Relaxed surfaces of Mo (Im-3m)

Miller indices refer to the conventional cell with roughly a = 3.1 Å. A slab's termination, or an adsorbate's site, needn't be the most stable one. Unless it was free, the lattice is the bulk crystal's, which may come from another functional.

A (110) slab with H added as an adsorbate (HMo24), relaxed in r2SCAN with the first 12 atoms held:
25
Lattice="3.6384 5.1454 0 -6.3671 2.5727 0 0 0 21.2641" pbc="T T F"
Mo 0 0 6.128
Mo -3.638 2.573 6.128
Mo -0.91 2.573 6.128
Mo 1.819 2.573 6.128
Mo -1.819 5.145 6.128
Mo 0.91 5.145 6.128
Mo -1.819 1.286 8.259
Mo 0.91 1.286 8.259
Mo -2.729 3.859 8.259
Mo 0 3.859 8.259
Mo 2.729 3.859 8.259
Mo -0.91 6.432 8.259
Mo -0.002 0 10.51
Mo -3.637 2.575 10.496
Mo -0.907 2.57 10.513
Mo -4.543 5.143 10.496
Mo -1.822 5.145 10.502
Mo 0.911 5.144 10.507
Mo -1.825 1.293 12.649
Mo -2.73 3.859 12.634
Mo -0.005 3.863 12.634
Mo -0.882 6.415 12.618
Mo -5.435 3.85 12.662
Mo -3.636 6.416 12.665
H -0.521 0.371 13.736

A (110) slab with H added as an adsorbate (HMo24), relaxed in r2SCAN with the first 12 atoms held:
25
Lattice="3.6384 5.1454 0 -6.3671 2.5727 0 0 0 21.2641" pbc="T T F"
Mo 0 0 6.128
Mo -3.638 2.573 6.128
Mo -0.91 2.573 6.128
Mo 1.819 2.573 6.128
Mo -1.819 5.145 6.128
Mo 0.91 5.145 6.128
Mo -1.819 1.286 8.259
Mo 0.91 1.286 8.259
Mo -2.729 3.859 8.259
Mo 0 3.859 8.259
Mo 2.729 3.859 8.259
Mo -0.91 6.432 8.259
Mo 0 0 10.504
Mo -3.635 2.571 10.512
Mo -0.907 2.57 10.512
Mo 1.819 2.573 10.472
Mo -1.822 5.148 10.512
Mo 0.906 5.148 10.512
Mo -1.83 1.291 12.646
Mo 2.707 3.83 12.649
Mo -5.435 3.888 12.649
Mo -2.723 3.857 12.639
Mo -0.006 3.861 12.639
Mo -0.899 6.427 12.646
H 0 0 13.705

A (110) slab with OH added as an adsorbate (HMo24O), relaxed in r2SCAN with the first 12 atoms held:
26
Lattice="3.6384 5.1454 0 -6.3671 2.5727 0 0 0 21.2641" pbc="T T F"
Mo 0 0 6.128
Mo -3.638 2.573 6.128
Mo -0.91 2.573 6.128
Mo 1.819 2.573 6.128
Mo -1.819 5.145 6.128
Mo 0.91 5.145 6.128
Mo -1.819 1.286 8.259
Mo 0.91 1.286 8.259
Mo -2.729 3.859 8.259
Mo 0 3.859 8.259
Mo 2.729 3.859 8.259
Mo -0.91 6.432 8.259
Mo -3.647 2.575 10.504
Mo -0.898 2.564 10.509
Mo 1.814 2.569 10.521
Mo 0.92 5.135 10.521
Mo -1.826 5.151 10.491
Mo -2.718 7.706 10.469
Mo -1.804 1.269 12.621
Mo -2.628 3.795 12.627
Mo -0.936 6.452 12.641
Mo -5.468 3.815 12.702
Mo -0.04 3.898 12.665
Mo -3.568 6.438 12.698
O 1.291 2.942 14.053
H 1.234 2.982 15.013

A (110) slab with OH added as an adsorbate (HMo24O), relaxed in r2SCAN with the first 12 atoms held:
26
Lattice="3.6384 5.1454 0 -6.3671 2.5727 0 0 0 21.2641" pbc="T T F"
Mo 0 0 6.128
Mo -3.638 2.573 6.128
Mo -0.91 2.573 6.128
Mo 1.819 2.573 6.128
Mo -1.819 5.145 6.128
Mo 0.91 5.145 6.128
Mo -1.819 1.286 8.259
Mo 0.91 1.286 8.259
Mo -2.729 3.859 8.259
Mo 0 3.859 8.259
Mo 2.729 3.859 8.259
Mo -0.91 6.432 8.259
Mo -3.67 2.591 10.517
Mo -0.88 2.553 10.517
Mo 1.81 2.575 10.502
Mo -1.814 5.14 10.505
Mo 0.903 5.15 10.507
Mo -2.724 7.709 10.488
Mo -1.817 1.284 12.6
Mo -2.721 3.872 12.599
Mo 0 3.871 12.627
Mo 2.732 3.865 12.593
Mo -0.907 6.434 12.629
Mo 0.917 1.298 12.936
O 0.884 1.281 14.851
H -5.003 4.492 15.387
